Relaxed point defects in Zr3WN6 (Cmc21)

Each is one defect in a periodic cell, named by the atoms that it adds and removes. Nearby atoms may have rearranged, and its site needn't be the most stable one. Unless it was free, the lattice is the bulk crystal's, which may come from another functional.

W in place of one N atom (N47W9Zr24, charge +3), loosely relaxed in r2SCAN:
80
Lattice="-8.5917 0 5.3206 -8.5917 0 -5.3206 0 -10.9338 0" pbc="T T T"
W -8.549 -3.491 -4.834
N -8.585 -7.989 -4.076
N -9.974 -2.694 -4.03
N -7.249 -2.493 -3.968
N -9.884 -10.789 -3.871
N -8.556 -5.25 -3.785
W -8.606 -9.676 -2.596
Zr -12.891 -6.508 -2.603
Zr -4.291 -6.515 -2.609
Zr -8.757 -1.395 -2.609
Zr -11.369 -9.801 -2.477
Zr -5.819 -9.782 -2.451
W -8.56 -7.187 -2.303
Zr -10.276 -4.447 -2.296
Zr -6.86 -4.406 -2.268
W -12.851 -2.167 -2.294
W -4.245 -2.172 -2.259
N -9.967 -8.208 -1.603
N -12.933 -8.586 -1.499
N -4.292 -8.578 -1.507
N -7.24 -8.269 -1.499
N -12.885 -0.46 -1.528
N -4.265 -0.447 -1.517
N -8.578 -3.105 -1.4
N -11.381 -2.821 -1.406
N -7.256 -0.055 -1.44
N -9.903 -10.897 -1.261
N -14.236 -2.911 -1.292
N -5.674 -2.883 -1.334
N -2.866 -2.927 -1.31
N -14.274 -5.662 -1.132
N -8.589 -5.667 -1.053
N -5.655 -5.665 -1.123
N -2.902 -5.688 -1.128
N -11.527 -5.641 -1.117
Zr -12.89 -4.435 0.088
Zr -4.257 -4.428 0.054
Zr -14.496 -1.243 0.137
Zr -5.989 -1.077 0.13
Zr -8.55 -9.793 0.155
Zr -11.134 -1.044 0.166
Zr -1.698 -6.569 0.332
Zr -15.485 -6.54 0.314
Zr -2.578 -1.071 0.26
W -12.889 -8.767 0.385
W -4.349 -8.754 0.389
Zr -10.274 -6.497 0.354
Zr -6.914 -6.478 0.37
W -8.574 -3.444 0.482
N -12.991 -10.502 1.125
N -4.315 -10.482 1.121
N -4.313 -2.306 1.142
N -8.602 -7.826 1.226
N -12.809 -2.339 1.164
N -11.461 -8.056 1.298
N -2.932 -8.055 1.322
N -14.278 -8.02 1.325
N -5.745 -8.024 1.336
N -9.949 -2.559 1.314
N -7.191 -2.592 1.313
N -9.969 -10.786 1.45
N -7.21 -10.831 1.454
N -14.269 -5.26 1.521
N -11.498 -5.279 1.543
N -5.657 -5.255 1.532
N -2.9 -5.301 1.528
N -8.573 -5.073 1.541
Zr -8.612 -1.126 2.612
Zr -11.183 -9.899 2.898
Zr -6.006 -9.899 2.911
Zr -10.255 -4.445 3.023
Zr -6.903 -4.428 2.999
W -8.606 -7.554 3.116
N -7.223 -8.396 3.943
N -9.984 -8.418 3.979
N -8.56 -3.13 3.973
N -8.597 -5.912 4.126
N -9.988 -0.22 4.075
N -7.179 -0.168 4.226
Zr -8.645 -9.868 5.147

W in place of one N atom (N47W9Zr24, charge +5), loosely relaxed in r2SCAN:
80
Lattice="-8.5917 0 5.3206 -8.5917 0 -5.3206 0 -10.9338 0" pbc="T T T"
W -8.543 -3.526 -4.842
N -8.583 -8.01 -4.065
N -9.985 -2.717 -4.08
N -7.248 -2.55 -3.979
N -9.773 -10.789 -3.888
N -8.551 -5.281 -3.699
W -8.664 -9.644 -2.576
Zr -12.882 -6.506 -2.568
Zr -4.27 -6.519 -2.554
Zr -11.4 -9.798 -2.502
Zr -5.793 -9.73 -2.48
Zr -9.03 -1.475 -2.452
W -8.548 -7.143 -2.29
Zr -10.262 -4.464 -2.281
Zr -6.843 -4.408 -2.252
W -4.251 -2.152 -2.282
W -12.758 -2.136 -2.341
N -7.355 -0.105 -1.783
N -9.946 -8.201 -1.633
N -11.132 -2.58 -1.568
N -12.951 -0.46 -1.57
N -12.941 -8.603 -1.512
N -4.295 -8.584 -1.504
N -7.244 -8.272 -1.52
N -4.297 -0.443 -1.524
N -8.49 -3.148 -1.352
N -14.085 -2.987 -1.33
N -5.651 -2.884 -1.328
N -2.845 -2.863 -1.339
N -9.945 -10.852 -1.242
N -14.275 -5.694 -1.098
N -5.663 -5.673 -1.094
N -2.914 -5.659 -1.089
N -11.534 -5.586 -1.081
N -8.607 -5.665 -0.974
Zr -14.559 -1.408 0.016
Zr -4.278 -4.433 0.083
Zr -5.94 -1.163 0.147
Zr -8.62 -9.775 0.219
Zr -12.925 -4.482 0.166
Zr -11.176 -1.053 0.211
Zr -2.535 -1.081 0.204
Zr -15.503 -6.557 0.335
W -12.894 -8.785 0.375
W -4.346 -8.763 0.394
Zr -10.286 -6.477 0.383
Zr -6.91 -6.508 0.392
Zr -1.702 -6.546 0.368
W -8.551 -3.529 0.51
N -12.929 -10.496 1.145
N -4.277 -10.49 1.103
N -12.818 -2.348 1.126
N -4.314 -2.282 1.107
N -8.636 -7.85 1.23
N -14.322 -8.1 1.311
N -5.766 -8.072 1.334
N -2.938 -8.053 1.328
N -11.485 -8.041 1.293
N -7.168 -2.659 1.329
N -9.921 -2.596 1.293
N -7.2 -10.856 1.366
N -9.978 -10.808 1.445
N -14.259 -5.32 1.558
N -11.489 -5.277 1.595
N -5.645 -5.286 1.557
N -2.903 -5.288 1.564
N -8.568 -5.161 1.644
Zr -8.606 -1.142 2.6
Zr -6.025 -9.861 2.892
Zr -11.191 -9.847 2.871
Zr -6.881 -4.451 3.027
W -8.624 -7.432 3.096
Zr -10.256 -4.426 3.06
N -9.997 -8.326 3.938
N -7.259 -8.324 3.895
N -8.496 -3.05 3.986
N -9.999 -0.155 4.042
N -8.605 -5.823 4.238
N -7.193 -0.115 4.245
Zr -8.702 -9.774 5.073

W in place of one N atom (N47W9Zr24, charge +7), loosely relaxed in r2SCAN:
80
Lattice="-8.5917 0 5.3206 -8.5917 0 -5.3206 0 -10.9338 0" pbc="T T T"
W -8.565 -3.555 -4.854
N -8.602 -8.035 -4.07
N -9.987 -2.704 -4.087
N -7.281 -2.563 -3.963
N -9.746 -10.686 -3.878
N -8.565 -5.304 -3.676
Zr -12.883 -6.506 -2.58
Zr -4.282 -6.5 -2.551
Zr -11.501 -9.818 -2.469
Zr -5.711 -9.72 -2.493
W -8.659 -9.632 -2.54
Zr -8.922 -1.486 -2.538
W -8.547 -7.142 -2.327
Zr -10.281 -4.474 -2.273
Zr -6.853 -4.402 -2.253
W -12.804 -2.165 -2.315
W -4.263 -2.134 -2.274
N -7.315 -0.066 -1.96
N -7.198 -8.3 -1.672
N -9.918 -8.278 -1.633
N -12.948 -8.616 -1.531
N -4.245 -8.573 -1.497
N -11.242 -2.693 -1.491
N -12.911 -0.488 -1.533
N -4.285 -0.443 -1.474
N -9.929 -10.843 -1.287
N -8.536 -3.111 -1.335
N -14.152 -2.972 -1.308
N -5.669 -2.865 -1.319
N -2.854 -2.842 -1.336
N -14.26 -5.687 -1.096
N -5.658 -5.661 -1.096
N -11.525 -5.64 -1.089
N -2.917 -5.643 -1.09
N -8.588 -5.679 -0.98
Zr -14.595 -1.407 0.048
Zr -12.905 -4.476 0.145
Zr -4.277 -4.424 0.087
Zr -5.921 -1.217 0.19
Zr -11.199 -1.118 0.187
Zr -2.536 -1.093 0.159
Zr -8.697 -9.778 0.343
Zr -15.473 -6.536 0.335
W -12.87 -8.787 0.37
W -4.324 -8.769 0.399
Zr -10.286 -6.481 0.386
Zr -6.879 -6.488 0.393
Zr -1.716 -6.533 0.359
W -8.562 -3.552 0.517
N -12.833 -2.323 1.133
N -4.306 -2.282 1.119
N -12.932 -10.48 1.166
N -4.253 -10.487 1.164
N -8.615 -7.854 1.227
N -7.216 -10.865 1.349
N -14.267 -8.062 1.311
N -11.426 -8.094 1.265
N -5.763 -8.08 1.297
N -2.941 -8.044 1.35
N -7.182 -2.68 1.344
N -9.933 -2.641 1.313
N -9.996 -10.876 1.451
N -14.265 -5.284 1.558
N -11.497 -5.29 1.586
N -5.652 -5.276 1.562
N -2.912 -5.281 1.564
N -8.578 -5.193 1.666
Zr -8.606 -1.179 2.62
Zr -11.171 -9.817 2.867
Zr -6.075 -9.842 2.885
Zr -6.892 -4.451 3.039
W -8.609 -7.37 3.083
Zr -10.271 -4.417 3.051
N -9.977 -8.285 3.907
N -7.251 -8.28 3.881
N -8.511 -3.031 3.996
N -9.983 -0.135 4.053
N -7.188 -0.096 4.246
N -8.593 -5.774 4.276
Zr -8.693 -9.724 5.041

W in place of one N atom (N47W9Zr24, charge -1), loosely relaxed in r2SCAN:
80
Lattice="-8.5917 0 5.3206 -8.5917 0 -5.3206 0 -10.9338 0" pbc="T T T"
W -8.553 -3.216 -4.86
N -8.52 -4.97 -4.047
N -7.102 -2.558 -3.957
N -9.894 -2.336 -3.985
N -7.113 -10.841 -3.91
N -9.896 -10.536 -3.889
Zr -8.531 -1.039 -2.659
Zr -4.297 -6.481 -2.614
Zr -6.021 -9.866 -2.414
Zr -6.93 -4.45 -2.353
Zr -10.236 -4.462 -2.254
Zr -11.243 -9.956 -2.187
W -8.93 -7.735 -2.17
W -12.789 -2.26 -2.222
W -4.254 -2.165 -2.195
N -4.406 -8.619 -1.5
N -7.396 -8.501 -1.473
N -12.881 -8.638 -1.433
N -8.757 -5.989 -1.413
N -8.525 -3.132 -1.448
N -12.807 -0.571 -1.396
N -4.242 -0.425 -1.442
N -14.203 -3.019 -1.325
N -5.652 -2.975 -1.305
N -2.839 -2.865 -1.3
N -14.318 -5.706 -1.16
N -5.792 -5.722 -1.165
N -3.017 -5.528 -1.21
N -11.412 -2.985 -1.216
N -9.896 -0.288 -1.193
N -7.141 -0.228 -1.194
N -11.557 -5.732 -1.142
N -10.115 -8.468 -0.975
Zr -16.921 -10.13 -0.15
Zr -8.575 -9.931 0.013
Zr -12.86 -4.451 0.028
Zr -4.382 -4.37 0.026
Zr -6.945 -6.583 0.339
Zr -15.473 -6.484 0.314
Zr -1.609 -5.984 0.26
Zr -14.434 -1.145 0.266
Zr -11.165 -1.1 0.299
Zr -5.938 -1.046 0.317
Zr -2.665 -0.867 0.297
W -4.386 -8.799 0.362
Zr -10.272 -6.547 0.358
W -8.532 -3.311 0.433
W -12.895 -8.736 0.468
N -3.246 -7.347 0.897
W -1.761 -8.54 0.954
N -12.873 -10.467 1.167
N -8.552 -5.025 1.207
N -12.809 -2.361 1.237
N -4.254 -2.311 1.198
N -4.382 -10.533 1.287
N -14.383 -8.025 1.307
N -8.621 -7.827 1.334
N -5.759 -8.051 1.434
N -7.133 -2.571 1.352
N -9.928 -2.543 1.371
N -10.011 -10.753 1.475
N -7.235 -10.758 1.458
N -11.554 -7.951 1.474
N -14.246 -5.266 1.493
N -5.691 -5.29 1.485
N -11.481 -5.248 1.492
N -2.923 -4.911 1.563
Zr -4.299 -6.456 2.648
Zr -8.597 -1.088 2.61
Zr -5.912 -9.925 2.883
Zr -10.26 -4.334 2.921
Zr -11.224 -9.912 3.014
Zr -6.937 -4.437 2.956
W -8.603 -7.692 3.213
N -8.623 -5.89 3.857
N -8.537 -3.141 3.888
N -7.041 -0.373 4.046
N -7.193 -8.511 4.051
N -9.862 -0.3 4.1
N -9.981 -8.512 4.171

W in place of one N atom (N47W9Zr24, charge -3), loosely relaxed in r2SCAN:
80
Lattice="-8.5917 0 5.3206 -8.5917 0 -5.3206 0 -10.9338 0" pbc="T T T"
W -8.626 -3.254 -4.906
N -8.52 -4.989 -4.013
N -7.135 -2.598 -4.002
N -9.923 -2.353 -3.985
N -7.098 -10.861 -3.891
N -9.881 -10.586 -3.852
Zr -8.534 -1.068 -2.668
Zr -4.291 -6.461 -2.631
Zr -6.041 -9.859 -2.389
Zr -6.945 -4.44 -2.393
Zr -10.225 -4.492 -2.284
Zr -11.23 -9.982 -2.186
W -8.933 -7.763 -2.165
W -12.775 -2.271 -2.22
W -4.248 -2.145 -2.188
N -4.41 -8.598 -1.481
N -8.728 -5.985 -1.455
N -8.532 -3.13 -1.456
N -12.888 -8.65 -1.429
N -7.377 -8.512 -1.415
N -12.805 -0.578 -1.385
N -4.242 -0.4 -1.423
N -14.194 -3.029 -1.342
N -5.646 -2.957 -1.309
N -2.841 -2.845 -1.293
N -14.321 -5.709 -1.162
N -11.552 -5.749 -1.155
N -5.797 -5.704 -1.181
N -3.038 -5.532 -1.228
N -11.402 -3.005 -1.218
N -9.894 -0.315 -1.175
N -7.148 -0.247 -1.19
N -10.128 -8.49 -0.962
Zr -16.902 -10.117 -0.119
Zr -8.576 -9.937 0.019
Zr -12.845 -4.471 0.028
Zr -4.386 -4.373 0.018
Zr -1.594 -5.976 0.224
Zr -6.968 -6.577 0.299
Zr -15.509 -6.473 0.314
Zr -10.266 -6.545 0.346
Zr -14.447 -1.182 0.28
Zr -11.176 -1.094 0.32
Zr -5.928 -1.037 0.325
Zr -2.662 -0.853 0.301
W -4.378 -8.778 0.382
W -8.54 -3.305 0.423
W -12.897 -8.741 0.474
N -3.223 -7.375 0.95
W -1.687 -8.544 0.984
N -8.548 -5.041 1.142
N -12.882 -10.474 1.174
N -12.807 -2.369 1.243
N -4.259 -2.304 1.2
N -4.383 -10.526 1.302
N -14.38 -8.021 1.304
N -8.628 -7.837 1.335
N -7.131 -2.57 1.329
N -5.767 -8.05 1.439
N -9.924 -2.532 1.37
N -7.235 -10.757 1.464
N -10.028 -10.741 1.483
N -11.552 -7.955 1.483
N -14.251 -5.263 1.48
N -11.472 -5.252 1.48
N -5.697 -5.295 1.467
N -2.938 -4.922 1.551
Zr -4.319 -6.453 2.641
Zr -8.598 -1.079 2.621
Zr -5.9 -9.926 2.898
Zr -11.223 -9.87 3.028
Zr -6.968 -4.447 2.95
Zr -10.209 -4.344 2.977
W -8.589 -7.672 3.211
N -8.607 -5.838 3.814
N -8.514 -3.071 3.837
N -7.192 -8.514 4.055
N -7.04 -0.361 4.057
N -9.852 -0.255 4.109
N -10.001 -8.423 4.189

W in place of one N atom (N47W9Zr24, charge +2, atomic moments summing to 0.7 μB), loosely relaxed in r2SCAN:
80
Lattice="-8.5917 0 5.3206 -8.5917 0 -5.3206 0 -10.9338 0" pbc="T T T"
W -8.542 -3.48 -4.848
N -8.599 -7.978 -4.074
N -9.974 -2.686 -4.055
N -7.245 -2.486 -3.982
N -9.912 -10.804 -3.877
N -8.546 -5.226 -3.806
W -8.595 -9.7 -2.612
Zr -12.884 -6.495 -2.604
Zr -4.29 -6.528 -2.6
Zr -8.774 -1.403 -2.607
Zr -11.362 -9.799 -2.475
Zr -5.797 -9.848 -2.473
W -8.566 -7.223 -2.28
Zr -10.27 -4.437 -2.305
Zr -6.872 -4.423 -2.271
W -12.851 -2.158 -2.294
W -4.264 -2.175 -2.268
N -9.999 -8.17 -1.56
N -12.899 -0.438 -1.557
N -12.927 -8.574 -1.499
N -4.292 -8.584 -1.5
N -7.244 -8.281 -1.459
N -11.323 -2.748 -1.464
N -4.254 -0.446 -1.52
N -8.552 -3.119 -1.391
N -7.25 -0.069 -1.389
N -9.892 -10.896 -1.268
N -14.196 -2.95 -1.276
N -5.676 -2.902 -1.332
N -2.872 -2.921 -1.323
N -14.294 -5.689 -1.133
N -8.595 -5.696 -1.07
N -5.664 -5.668 -1.123
N -2.915 -5.687 -1.127
N -11.538 -5.598 -1.119
Zr -4.271 -4.421 0.048
Zr -12.92 -4.444 0.101
Zr -5.998 -1.062 0.139
Zr -8.547 -9.801 0.151
Zr -14.459 -1.184 0.196
Zr -2.588 -1.074 0.248
Zr -11.162 -1.027 0.176
Zr -15.498 -6.563 0.318
Zr -1.697 -6.551 0.331
Zr -10.27 -6.492 0.341
W -12.88 -8.773 0.379
W -4.351 -8.74 0.391
Zr -6.921 -6.488 0.372
W -8.563 -3.411 0.496
N -12.943 -10.534 1.085
N -4.327 -10.468 1.109
N -4.32 -2.305 1.141
N -8.614 -7.815 1.23
N -12.777 -2.372 1.155
N -14.286 -8.052 1.326
N -11.462 -8.057 1.293
N -5.756 -8.023 1.343
N -2.937 -8.034 1.329
N -7.176 -2.57 1.334
N -9.945 -2.547 1.325
N -9.964 -10.786 1.449
N -7.203 -10.813 1.464
N -14.263 -5.286 1.523
N -11.493 -5.297 1.548
N -5.65 -5.255 1.529
N -2.898 -5.286 1.526
N -8.564 -5.047 1.52
Zr -8.606 -1.104 2.63
Zr -11.217 -9.905 2.896
Zr -5.998 -9.895 2.916
Zr -10.255 -4.444 3.016
Zr -6.89 -4.422 3.002
W -8.619 -7.576 3.122
N -10.002 -8.419 3.983
N -7.228 -8.403 3.958
N -8.55 -3.131 3.956
N -8.617 -5.925 4.105
N -9.991 -0.224 4.071
N -7.177 -0.176 4.24
Zr -8.651 -9.887 5.149

W in place of one N atom (N47W9Zr24, charge +4, atomic moments summing to 0.7 μB), loosely relaxed in r2SCAN:
80
Lattice="-8.5917 0 5.3206 -8.5917 0 -5.3206 0 -10.9338 0" pbc="T T T"
W -8.522 -3.474 -4.826
N -8.599 -7.98 -4.067
N -9.979 -2.7 -4.079
N -9.862 -10.806 -3.885
N -7.254 -2.449 -3.948
N -8.534 -5.23 -3.752
W -8.623 -9.674 -2.59
Zr -12.879 -6.497 -2.585
Zr -4.279 -6.526 -2.584
Zr -11.382 -9.789 -2.502
Zr -5.804 -9.776 -2.451
Zr -8.948 -1.447 -2.475
W -8.542 -7.181 -2.286
Zr -10.254 -4.457 -2.295
Zr -6.852 -4.422 -2.254
W -4.245 -2.176 -2.276
W -12.788 -2.149 -2.337
N -9.969 -8.174 -1.611
N -11.185 -2.631 -1.555
N -12.929 -0.459 -1.584
N -12.936 -8.6 -1.508
N -4.294 -8.595 -1.511
N -7.249 -8.286 -1.451
N -4.283 -0.46 -1.531
N -7.303 -0.11 -1.548
N -8.514 -3.147 -1.359
N -14.121 -2.975 -1.307
N -5.649 -2.909 -1.329
N -2.842 -2.888 -1.336
N -9.932 -10.856 -1.247
N -14.279 -5.693 -1.113
N -5.663 -5.687 -1.11
N -2.917 -5.674 -1.107
N -11.533 -5.582 -1.101
N -8.606 -5.689 -1.023
Zr -12.915 -4.468 0.141
Zr -4.279 -4.435 0.063
Zr -14.518 -1.35 0.053
Zr -5.988 -1.118 0.122
Zr -8.566 -9.788 0.171
Zr -2.563 -1.079 0.22
Zr -11.161 -1.047 0.201
Zr -15.505 -6.548 0.324
Zr -1.698 -6.543 0.35
W -12.913 -8.783 0.378
W -4.351 -8.746 0.39
Zr -10.278 -6.495 0.353
Zr -6.921 -6.508 0.379
W -8.555 -3.475 0.514
N -12.977 -10.514 1.125
N -4.298 -10.469 1.093
N -12.795 -2.351 1.133
N -4.319 -2.281 1.109
N -8.632 -7.841 1.229
N -14.314 -8.061 1.325
N -11.488 -8.06 1.282
N -5.766 -8.057 1.342
N -2.937 -8.04 1.326
N -9.933 -2.571 1.319
N -7.169 -2.618 1.336
N -9.979 -10.801 1.443
N -7.202 -10.849 1.421
N -14.255 -5.293 1.541
N -5.647 -5.277 1.543
N -2.898 -5.287 1.546
N -11.483 -5.294 1.573
N -8.564 -5.102 1.582
Zr -8.614 -1.123 2.612
Zr -11.189 -9.864 2.877
Zr -6.018 -9.87 2.898
Zr -10.247 -4.444 3.041
Zr -6.886 -4.446 3.016
W -8.621 -7.506 3.109
N -7.245 -8.362 3.931
N -10.003 -8.367 3.963
N -8.506 -3.083 3.986
N -9.994 -0.18 4.053
N -8.61 -5.877 4.165
N -7.188 -0.135 4.252
Zr -8.688 -9.825 5.116

W in place of one N atom (N47W9Zr24, charge +6, atomic moments summing to 0.8 μB), loosely relaxed in r2SCAN:
80
Lattice="-8.5917 0 5.3206 -8.5917 0 -5.3206 0 -10.9338 0" pbc="T T T"
W -8.564 -3.555 -4.859
N -8.589 -8.029 -4.065
N -9.989 -2.719 -4.086
N -7.273 -2.571 -3.977
N -9.77 -10.739 -3.893
N -8.563 -5.3 -3.679
W -8.659 -9.633 -2.564
Zr -12.883 -6.51 -2.576
Zr -4.281 -6.502 -2.553
Zr -11.436 -9.813 -2.473
Zr -5.745 -9.711 -2.486
Zr -8.929 -1.475 -2.533
W -8.55 -7.142 -2.303
Zr -10.276 -4.472 -2.274
Zr -6.854 -4.401 -2.253
W -12.798 -2.157 -2.313
W -4.262 -2.134 -2.272
N -7.309 -0.104 -1.984
N -7.217 -8.281 -1.592
N -9.926 -8.245 -1.61
N -12.947 -8.619 -1.524
N -4.257 -8.571 -1.492
N -11.237 -2.689 -1.492
N -12.913 -0.478 -1.534
N -4.29 -0.437 -1.485
N -9.917 -10.875 -1.266
N -8.533 -3.121 -1.345
N -14.149 -2.967 -1.313
N -5.666 -2.869 -1.318
N -2.854 -2.848 -1.34
N -14.264 -5.686 -1.097
N -5.658 -5.662 -1.098
N -11.528 -5.63 -1.087
N -2.913 -5.646 -1.091
N -8.59 -5.663 -0.968
Zr -14.581 -1.4 0.049
Zr -12.908 -4.473 0.145
Zr -4.276 -4.428 0.086
Zr -5.917 -1.205 0.185
Zr -11.185 -1.096 0.19
Zr -2.535 -1.082 0.183
Zr -8.684 -9.768 0.287
Zr -15.482 -6.539 0.341
W -12.878 -8.783 0.372
W -4.326 -8.771 0.403
Zr -10.282 -6.481 0.384
Zr -6.89 -6.498 0.388
Zr -1.71 -6.54 0.365
W -8.561 -3.547 0.511
N -12.831 -2.327 1.136
N -4.306 -2.285 1.12
N -12.941 -10.48 1.163
N -4.258 -10.49 1.153
N -8.622 -7.849 1.234
N -7.212 -10.858 1.338
N -14.28 -8.062 1.317
N -11.441 -8.08 1.272
N -5.759 -8.078 1.312
N -2.934 -8.048 1.349
N -7.178 -2.674 1.334
N -9.929 -2.628 1.306
N -9.994 -10.849 1.447
N -14.264 -5.287 1.556
N -11.497 -5.285 1.585
N -5.651 -5.281 1.559
N -2.911 -5.287 1.563
N -8.577 -5.182 1.662
Zr -8.607 -1.161 2.604
Zr -11.18 -9.826 2.869
Zr -6.05 -9.847 2.885
Zr -6.892 -4.451 3.033
W -8.613 -7.386 3.091
Zr -10.269 -4.415 3.051
N -9.984 -8.296 3.919
N -7.252 -8.294 3.884
N -8.514 -3.037 3.986
N -9.99 -0.142 4.044
N -7.188 -0.1 4.24
N -8.594 -5.784 4.27
Zr -8.701 -9.743 5.046

W in place of one N atom (N47W9Zr24, charge +8, atomic moments summing to 0.8 μB), loosely relaxed in r2SCAN:
80
Lattice="-8.5917 0 5.3206 -8.5917 0 -5.3206 0 -10.9338 0" pbc="T T T"
W -8.611 -3.72 -4.955
N -9.993 -2.796 -4.132
N -8.586 -8.164 -4.019
N -7.294 -2.785 -4.039
N -9.897 -10.764 -3.934
N -8.605 -5.436 -3.633
N -7.205 -0.079 -3.316
Zr -8.782 -1.627 -2.826
W -8.587 -9.803 -2.692
Zr -11.437 -9.791 -2.479
Zr -5.651 -9.717 -2.492
Zr -12.897 -6.5 -2.534
Zr -4.252 -6.479 -2.541
Zr -10.307 -4.495 -2.27
W -8.564 -7.251 -2.241
Zr -6.901 -4.475 -2.238
W -12.827 -2.127 -2.193
W -4.36 -2.138 -2.217
N -10.042 -8.105 -1.674
N -7.341 -8.672 -1.491
N -12.945 -8.592 -1.509
N -4.186 -8.57 -1.476
N -12.792 -0.415 -1.456
N -8.574 -3.078 -1.374
N -11.33 -2.767 -1.358
N -4.498 -0.463 -1.394
N -9.582 -10.784 -1.349
N -2.908 -2.807 -1.33
N -14.225 -2.877 -1.229
N -5.719 -2.935 -1.242
N -14.283 -5.66 -1.069
N -5.665 -5.729 -1.074
N -11.556 -5.609 -1.059
N -2.891 -5.622 -1.071
N -8.557 -5.717 -0.989
Zr -12.936 -4.419 0.142
Zr -4.272 -4.446 0.108
Zr -11.212 -1.107 0.245
Zr -2.562 -1.09 0.162
Zr -14.672 -1.255 0.267
Zr -5.831 -1.295 0.341
Zr -8.535 -9.67 0.365
W -4.335 -8.795 0.411
W -12.853 -8.725 0.389
Zr -1.729 -6.567 0.396
Zr -15.459 -6.544 0.379
Zr -10.281 -6.401 0.409
Zr -6.863 -6.457 0.457
W -8.582 -3.5 0.512
N -4.265 -10.494 1.209
N -12.8 -10.404 1.204
N -4.262 -2.322 1.227
N -12.872 -2.236 1.187
N -7.16 -10.854 1.333
N -5.782 -8.092 1.309
N -11.436 -7.984 1.276
N -8.631 -7.793 1.294
N -9.939 -2.595 1.321
N -9.943 -10.805 1.38
N -14.261 -8.068 1.396
N -2.952 -8.077 1.363
N -7.208 -2.66 1.375
N -14.264 -5.295 1.585
N -2.93 -5.323 1.581
N -11.518 -5.214 1.592
N -5.654 -5.247 1.595
N -8.598 -5.129 1.655
Zr -8.592 -1.14 2.581
Zr -11.1 -9.714 2.8
Zr -6.027 -9.821 2.912
Zr -10.304 -4.358 3.045
W -8.586 -7.309 3.138
Zr -6.878 -4.38 3.059
N -7.245 -8.267 3.909
N -9.958 -8.238 3.934
N -8.574 -3.038 3.968
N -10.034 -0.118 4.002
N -7.199 -0.112 4.182
N -8.58 -5.711 4.347
Zr -8.701 -9.762 4.975

W in place of one N atom (N47W9Zr24, charge -2, atomic moments summing to 0.7 μB), loosely relaxed in r2SCAN:
80
Lattice="-8.5917 0 5.3206 -8.5917 0 -5.3206 0 -10.9338 0" pbc="T T T"
W -8.603 -3.241 -4.892
N -8.514 -4.98 -4.019
N -7.126 -2.589 -3.988
N -9.912 -2.348 -3.985
N -7.106 -10.859 -3.901
N -9.89 -10.573 -3.872
Zr -8.532 -1.06 -2.664
Zr -4.293 -6.468 -2.623
Zr -6.033 -9.862 -2.404
Zr -6.939 -4.441 -2.376
Zr -10.228 -4.479 -2.269
Zr -11.233 -9.968 -2.183
W -8.932 -7.746 -2.162
W -12.779 -2.266 -2.221
W -4.25 -2.152 -2.192
N -4.407 -8.61 -1.494
N -8.528 -3.13 -1.45
N -12.884 -8.644 -1.434
N -7.384 -8.507 -1.444
N -8.743 -5.984 -1.427
N -12.805 -0.579 -1.391
N -4.241 -0.41 -1.434
N -14.195 -3.024 -1.333
N -5.648 -2.963 -1.308
N -2.841 -2.851 -1.293
N -14.321 -5.705 -1.162
N -5.797 -5.71 -1.174
N -3.034 -5.53 -1.219
N -11.404 -2.998 -1.217
N -9.891 -0.304 -1.184
N -7.142 -0.24 -1.194
N -11.555 -5.743 -1.148
N -10.121 -8.483 -0.965
Zr -16.911 -10.128 -0.131
Zr -8.573 -9.934 0.013
Zr -12.849 -4.462 0.03
Zr -4.388 -4.369 0.023
Zr -1.604 -5.966 0.245
Zr -6.956 -6.58 0.314
Zr -15.489 -6.476 0.317
Zr -14.444 -1.172 0.271
Zr -11.168 -1.099 0.309
Zr -5.933 -1.042 0.32
Zr -2.664 -0.861 0.299
W -4.387 -8.788 0.368
Zr -10.269 -6.544 0.354
W -8.537 -3.308 0.431
W -12.897 -8.738 0.469
N -3.237 -7.36 0.922
W -1.734 -8.548 0.977
N -12.88 -10.468 1.167
N -8.548 -5.031 1.176
N -12.809 -2.364 1.24
N -4.257 -2.306 1.199
N -4.383 -10.527 1.293
N -14.385 -8.026 1.303
N -8.625 -7.831 1.339
N -7.13 -2.57 1.339
N -5.766 -8.05 1.434
N -9.925 -2.534 1.372
N -7.235 -10.758 1.46
N -10.02 -10.746 1.477
N -11.555 -7.952 1.479
N -14.247 -5.265 1.487
N -5.697 -5.295 1.475
N -11.47 -5.247 1.489
N -2.935 -4.913 1.559
Zr -4.307 -6.456 2.646
Zr -8.597 -1.082 2.617
Zr -5.905 -9.924 2.885
Zr -11.222 -9.887 3.016
Zr -6.947 -4.438 2.952
Zr -10.232 -4.336 2.964
W -8.597 -7.68 3.214
N -8.607 -5.867 3.838
N -8.516 -3.097 3.85
N -7.194 -8.515 4.051
N -7.037 -0.362 4.051
N -9.857 -0.274 4.103
N -9.99 -8.47 4.18
